Relaxed structures from a DFT study of these cases:
- the reaction Zr* + F* + HNMe2(g) → Zr(NMe2)* + HF(g) at a top Zr atom (originally bonded to already come out onto the surface, 6.4 Å from its site, and has 6 F) on fluorinated monoclinic ZrO2(-111), with 18.0 F per nm²
- the reaction Zr(NMe2)* + 3 F* → Zr vacancy + ZrF3(NMe2)(g) at a top Zr atom (originally bonded to already come out onto the surface, 6.4 Å from its site, and has 6 F) on fluorinated monoclinic ZrO2(-111), with 18.0 F per nm²
- the reaction Zr* + 4 F* → Zr vacancy + ZrF4(g) at a top Zr atom (originally bonded to already come out onto the surface, 6.4 Å from its site, and has 6 F) on fluorinated monoclinic ZrO2(-111), with 18.0 F per nm²
- the reaction Zr* + 4 F* + HNMe2(g) → Zr vacancy + ZrF3(NMe2)(g) + HF(g) at a top Zr atom (originally bonded to already come out onto the surface, 6.4 Å from its site, and has 6 F) on fluorinated monoclinic ZrO2(-111), with 18.0 F per nm²
- the reaction Zr* + F* + Ga(NMe2)3(g) → Zr(NMe2)* + GaF(NMe2)2(g) at a top Zr atom (originally bonded to already come out onto the surface, 6.4 Å from its site, and has 6 F) on fluorinated monoclinic ZrO2(-111), with 18.0 F per nm²
- the reaction Zr* + 4 F* + Ga(NMe2)3(g) → Zr vacancy + ZrF3(NMe2)(g) + GaF(NMe2)2(g) at a top Zr atom (originally bonded to already come out onto the surface, 6.4 Å from its site, and has 6 F) on fluorinated monoclinic ZrO2(-111), with 18.0 F per nm²
- a top Zr atom (originally bonded to already come out onto the surface, 6.4 Å from its site, and has 6 F) carrying 1 NMe2 (the surface has 1 F fewer) on fluorinated monoclinic ZrO2(-111), with 18.0 F per nm²

They can include metastable forms and reference structures, such as a clean host or a free molecule. Learned potentials proposed many of the starting structures, and made any amorphous part.

A slab (C2F47H6NO48Zr36), relaxed in r2SCAN+rVV10 with the first 48 atoms held:
140
Lattice="11.9703 0 0 -4.9808 11.1149 0 0 0 30" pbc="T T F"
F 9.416 1.998 6.005
F 3.769 5.708 6.004
F -1.879 9.416 6
F 6.556 1.361 6.582
F 0.907 5.067 6.582
F 7.224 8.771 6.582
F 2.499 2.951 6.812
F 8.819 6.657 6.812
F 3.168 10.36 6.813
F -0.054 2.424 6.918
F 6.268 6.127 6.92
F 0.618 9.832 6.919
F 1.662 0.015 7.116
F 7.983 3.722 7.116
F 2.332 7.427 7.116
F 10.669 0.321 7.457
F 5.018 4.027 7.457
F -0.633 7.733 7.457
Zr 9.733 2.516 7.792
Zr 4.082 6.221 7.793
Zr -1.568 9.925 7.79
O 4.276 0.652 7.855
O -1.375 4.358 7.854
O 4.945 8.062 7.856
Zr 6.382 0.217 8.083
Zr 0.73 3.923 8.081
Zr 7.05 7.628 8.082
Zr 3.832 2.529 8.253
Zr -1.818 6.235 8.253
Zr 4.502 9.94 8.254
F 8.421 0.907 8.529
F 2.77 4.612 8.528
F -2.88 8.319 8.529
Zr 0.496 0.382 8.725
Zr 6.815 4.087 8.724
Zr 1.165 7.793 8.724
F 1.828 2.098 8.913
F 8.149 5.802 8.914
F 2.499 9.507 8.915
O 5.924 2.207 8.965
O 0.273 5.912 8.964
O 6.593 9.617 8.966
O -0.662 2.122 9.224
O 5.658 5.827 9.225
O 0.008 9.533 9.225
O 8.57 3.279 9.473
O 2.92 6.984 9.473
O -2.73 10.69 9.473
O 3.853 2.979 10.186
O -1.804 6.664 10.205
O 4.525 10.392 10.205
O 6.675 0.232 10.547
O 1.007 3.951 10.504
O 7.334 7.63 10.576
O 0.226 0.304 10.829
O 6.548 4.008 10.828
O 0.903 7.711 10.834
Zr 5.557 2.013 11.14
Zr -0.106 5.728 11.103
O 4.243 0.451 11.241
Zr 6.219 9.451 11.174
Zr -0.272 2.355 11.289
O -1.392 4.156 11.29
O 4.923 7.862 11.281
Zr 6.055 6.053 11.42
Zr 0.39 9.781 11.353
Zr 8.604 3.565 11.489
Zr 2.987 7.28 11.498
O 9.766 1.753 11.626
O -1.567 9.133 11.62
Zr -2.688 10.981 11.56
O 4.075 5.446 11.659
Zr 8.467 0.166 11.799
Zr 2.784 3.829 11.757
Zr -2.896 7.575 11.783
O 1.727 1.922 12.091
O 8.122 5.575 12.124
O 2.479 9.312 12.07
O 7.367 1.991 12.325
O 1.651 5.694 12.358
O -3.972 9.416 12.373
O 4.411 2.85 12.63
O -1.16 6.542 12.701
O 5.168 10.307 12.712
F -0.206 2.761 13.383
O 0.494 10.192 13.392
O 6.132 6.502 13.459
F 8.989 3.718 13.596
O 2.729 0.07 13.659
O 3.31 7.435 13.655
O 2.445 3.797 13.928
O -3.193 7.462 13.904
F 0.778 7.654 13.949
O 8.106 0.058 13.97
O 6.441 3.916 13.981
Zr 2.185 9.285 14.175
Zr 1.451 1.785 14.321
Zr 7.775 5.437 14.316
O 0.209 0.178 14.37
Zr 2.15 5.823 14.434
O 5.629 1.483 14.563
Zr 7.534 2.143 14.62
Zr 4.579 3.409 14.607
Zr -1.217 7.081 14.593
F 6.319 8.892 14.652
Zr -3.507 9.522 14.676
Zr 5.242 10.922 14.764
F 9.68 1.741 14.959
O -1.404 8.993 14.986
O 4.053 5.38 15.108
Zr 4.982 7.208 15.137
Zr -0.614 11 15.082
F 0.227 5.583 15.173
F 3.994 9.217 15.317
F 3.299 1.91 15.384
F -2.396 5.712 15.509
F 8.009 3.81 15.792
F 1.108 9.838 15.796
F 0.77 2.597 15.901
F 6.748 6.237 15.864
F 2.283 7.262 15.879
F -2.667 10.924 16.015
F -3.786 8.593 16.321
F 7.423 1.324 16.467
F 5.336 3.226 16.512
F 5.626 10.726 16.612
F 4.736 0.474 16.965
F 4.892 7.449 17.004
H 9.404 3.462 18.106
Zr 6.054 1.887 18.2
H 7.667 5.259 18.199
H 8.999 1.861 18.755
N 7.413 3.244 18.77
H 6.063 4.857 18.837
C 8.826 2.933 18.876
C 7.131 4.656 18.944
F 6.712 0.307 19.043
F 4.478 2.496 19.088
H 9.218 3.227 19.857
H 7.441 4.997 19.939

A slab (C2F47H6NO48Zr36), relaxed in r2SCAN+rVV10 with the first 48 atoms held:
140
Lattice="11.9703 0 0 -4.9808 11.1149 0 0 0 30" pbc="T T F"
F 9.416 1.998 6.005
F 3.769 5.708 6.004
F -1.879 9.416 6
F 6.556 1.361 6.582
F 0.907 5.067 6.582
F 7.224 8.771 6.582
F 2.499 2.951 6.812
F 8.819 6.657 6.812
F 3.168 10.36 6.813
F -0.054 2.424 6.918
F 6.268 6.127 6.92
F 0.618 9.832 6.919
F 1.662 0.015 7.116
F 7.983 3.722 7.116
F 2.332 7.427 7.116
F 10.669 0.321 7.457
F 5.018 4.027 7.457
F -0.633 7.733 7.457
Zr 9.733 2.516 7.792
Zr 4.082 6.221 7.793
Zr -1.568 9.925 7.79
O 4.276 0.652 7.855
O -1.375 4.358 7.854
O 4.945 8.062 7.856
Zr 6.382 0.217 8.083
Zr 0.73 3.923 8.081
Zr 7.05 7.628 8.082
Zr 3.832 2.529 8.253
Zr -1.818 6.235 8.253
Zr 4.502 9.94 8.254
F 8.421 0.907 8.529
F 2.77 4.612 8.528
F -2.88 8.319 8.529
Zr 0.496 0.382 8.725
Zr 6.815 4.087 8.724
Zr 1.165 7.793 8.724
F 1.828 2.098 8.913
F 8.149 5.802 8.914
F 2.499 9.507 8.915
O 5.924 2.207 8.965
O 0.273 5.912 8.964
O 6.593 9.617 8.966
O -0.662 2.122 9.224
O 5.658 5.827 9.225
O 0.008 9.533 9.225
O 8.57 3.279 9.473
O 2.92 6.984 9.473
O -2.73 10.69 9.473
O 3.828 2.944 10.207
O -1.817 6.654 10.201
O 4.527 10.384 10.204
O 6.654 0.234 10.503
O 0.976 3.878 10.505
O 7.35 7.653 10.539
O 0.239 0.301 10.833
O 6.553 3.997 10.83
O 0.877 7.729 10.831
Zr 5.555 2.014 11.086
Zr -0.087 5.716 11.123
Zr 6.222 9.42 11.134
O 4.243 0.472 11.321
Zr -0.29 2.342 11.289
Zr 6.026 6.061 11.336
O 4.943 7.86 11.277
O -1.394 4.137 11.374
Zr 0.386 9.773 11.357
O 4.079 5.427 11.537
Zr 2.944 7.231 11.541
Zr -2.68 10.962 11.541
O 9.719 1.737 11.606
Zr 8.607 3.561 11.56
O -1.582 9.148 11.598
Zr 8.432 0.146 11.762
Zr 2.755 3.907 11.797
Zr -2.873 7.561 11.781
O 2.442 9.333 12.036
O 8.065 5.621 12.088
O 1.76 1.892 12.152
O 1.684 5.674 12.155
O 7.286 1.945 12.337
O -3.984 9.397 12.396
O 4.574 2.995 12.667
O -1.187 6.592 12.676
O 5.193 10.337 12.689
F -0.267 2.512 13.408
O 5.925 6.177 13.449
O 0.47 10.146 13.428
O 3.474 7.587 13.577
O 8.742 3.699 13.687
O -2.288 11.093 13.692
O 2.458 3.731 13.936
O -3.25 7.406 13.928
O 8.132 0.03 13.952
F 0.805 7.596 14.02
Zr 2.19 9.163 14.145
Zr 7.736 5.451 14.211
Zr 1.479 1.711 14.255
F 0.104 5.062 14.315
O 0.217 0.101 14.467
Zr 7.779 2.099 14.54
F 6.211 8.746 14.512
F 5.66 1.377 14.624
Zr 4.58 3.345 14.579
Zr -1.124 6.877 14.643
Zr -3.533 9.431 14.609
Zr 5.231 10.74 14.676
O 6.515 3.776 14.79
F 9.836 1.601 14.993
Zr 4.769 6.993 15.071
O -1.49 8.837 15.055
Zr -0.66 10.726 15.18
F 3.379 1.835 15.379
O 4.007 5.12 15.359
F 3.893 9.248 15.418
Zr 1.795 5.122 15.544
F -2.484 5.573 15.489
F 0.959 2.955 15.776
F 6.715 6.254 15.797
F 2.599 7.046 15.837
F 1.118 9.651 15.811
F -2.687 10.804 16.037
F 0.149 6.402 16.246
F 7.654 1.778 16.414
F 7.853 8.71 16.396
F 5.783 10.439 16.619
F 4.707 0.273 16.925
F 5.105 7.713 16.916
F 2.054 4.625 17.329
Zr 6.506 9.034 18.196
H 0.957 1.346 18.503
H -2.146 10.808 18.586
F 7.269 7.414 18.863
N -4.19 10.398 18.927
H 11.305 0.801 18.98
H -2.524 9.118 18.978
C 0.404 0.662 19.161
F 4.919 9.489 19.153
C -2.783 10.157 19.195
H 0.608 0.958 20.197
H -2.551 10.346 20.25

A slab (C2F47H6NO48Zr36), relaxed in r2SCAN+rVV10 with the first 48 atoms held:
140
Lattice="11.9703 0 0 -4.9808 11.1149 0 0 0 30" pbc="T T F"
F 9.416 1.998 6.005
F 3.769 5.708 6.004
F -1.879 9.416 6
F 6.556 1.361 6.582
F 0.907 5.067 6.582
F 7.224 8.771 6.582
F 2.499 2.951 6.812
F 8.819 6.657 6.812
F 3.168 10.36 6.813
F -0.054 2.424 6.918
F 6.268 6.127 6.92
F 0.618 9.832 6.919
F 1.662 0.015 7.116
F 7.983 3.722 7.116
F 2.332 7.427 7.116
F 10.669 0.321 7.457
F 5.018 4.027 7.457
F -0.633 7.733 7.457
Zr 9.733 2.516 7.792
Zr 4.082 6.221 7.793
Zr -1.568 9.925 7.79
O 4.276 0.652 7.855
O -1.375 4.358 7.854
O 4.945 8.062 7.856
Zr 6.382 0.217 8.083
Zr 0.73 3.923 8.081
Zr 7.05 7.628 8.082
Zr 3.832 2.529 8.253
Zr -1.818 6.235 8.253
Zr 4.502 9.94 8.254
F 8.421 0.907 8.529
F 2.77 4.612 8.528
F -2.88 8.319 8.529
Zr 0.496 0.382 8.725
Zr 6.815 4.087 8.724
Zr 1.165 7.793 8.724
F 1.828 2.098 8.913
F 8.149 5.802 8.914
F 2.499 9.507 8.915
O 5.924 2.207 8.965
O 0.273 5.912 8.964
O 6.593 9.617 8.966
O -0.662 2.122 9.224
O 5.658 5.827 9.225
O 0.008 9.533 9.225
O 8.57 3.279 9.473
O 2.92 6.984 9.473
O -2.73 10.69 9.473
O 3.827 2.943 10.207
O -1.818 6.654 10.202
O 4.528 10.384 10.204
O 6.653 0.234 10.502
O 0.975 3.878 10.504
O 7.351 7.652 10.539
O 0.239 0.301 10.834
O 6.553 3.997 10.829
O 0.876 7.729 10.83
Zr 5.555 2.014 11.086
Zr -0.089 5.716 11.122
Zr 6.224 9.421 11.135
O 4.242 0.472 11.324
Zr -0.29 2.342 11.289
Zr 6.026 6.061 11.333
O 4.943 7.86 11.277
O -1.394 4.137 11.377
Zr 0.384 9.774 11.358
O 4.079 5.427 11.534
Zr 2.943 7.23 11.537
Zr -2.682 10.961 11.546
O 9.718 1.738 11.605
Zr 8.607 3.561 11.56
O -1.583 9.148 11.598
Zr 8.432 0.145 11.762
Zr 2.755 3.906 11.795
Zr -2.874 7.563 11.784
O 2.442 9.332 12.034
O 8.063 5.621 12.09
O 1.758 1.892 12.154
O 1.684 5.674 12.153
O 7.287 1.945 12.336
O -3.984 9.397 12.399
O 4.576 2.998 12.666
O -1.188 6.593 12.675
O 5.196 10.339 12.69
F -0.27 2.504 13.411
O 5.921 6.175 13.449
O 0.47 10.141 13.43
O 3.472 7.58 13.573
O 8.74 3.7 13.687
O -2.289 11.099 13.697
O 2.461 3.732 13.933
O -3.252 7.403 13.931
O 8.131 0.029 13.951
F 0.81 7.587 14.02
Zr 2.187 9.161 14.14
Zr 7.736 5.451 14.213
Zr 1.479 1.712 14.259
F 0.101 5.061 14.313
O 0.219 0.101 14.49
Zr 7.776 2.098 14.537
F 6.207 8.744 14.515
F 5.658 1.376 14.612
Zr 4.578 3.344 14.577
Zr -1.124 6.873 14.643
Zr -3.529 9.428 14.626
Zr 5.231 10.741 14.678
O 6.514 3.775 14.794
F 9.831 1.602 14.993
O -1.482 8.832 15.048
Zr 4.768 6.992 15.057
Zr -0.657 10.726 15.189
F 3.378 1.838 15.382
O 4.007 5.122 15.356
F 3.888 9.243 15.411
Zr 1.794 5.121 15.543
F -2.487 5.57 15.491
F 0.968 2.975 15.774
F 6.708 6.256 15.798
F 2.606 7.049 15.84
F 1.123 9.641 15.813
F -2.662 10.789 16.047
F 0.153 6.402 16.245
F 7.648 1.766 16.413
F 7.852 8.714 16.402
F 5.737 10.434 16.63
F 4.746 0.289 16.915
F 5.105 7.73 16.916
F 2.061 4.65 17.334
Zr 6.409 9.003 18.212
F -4.363 10.394 18.739
F 7.053 7.348 18.922
H 3.438 11.031 19.103
H 10.118 0.392 19.3
H 2.878 8.568 19.275
N 4.805 9.433 19.332
H 4.209 7.427 19.543
C 4.378 10.791 19.619
C 3.848 8.433 19.77
H 4.216 10.93 20.695
H 3.686 8.496 20.853
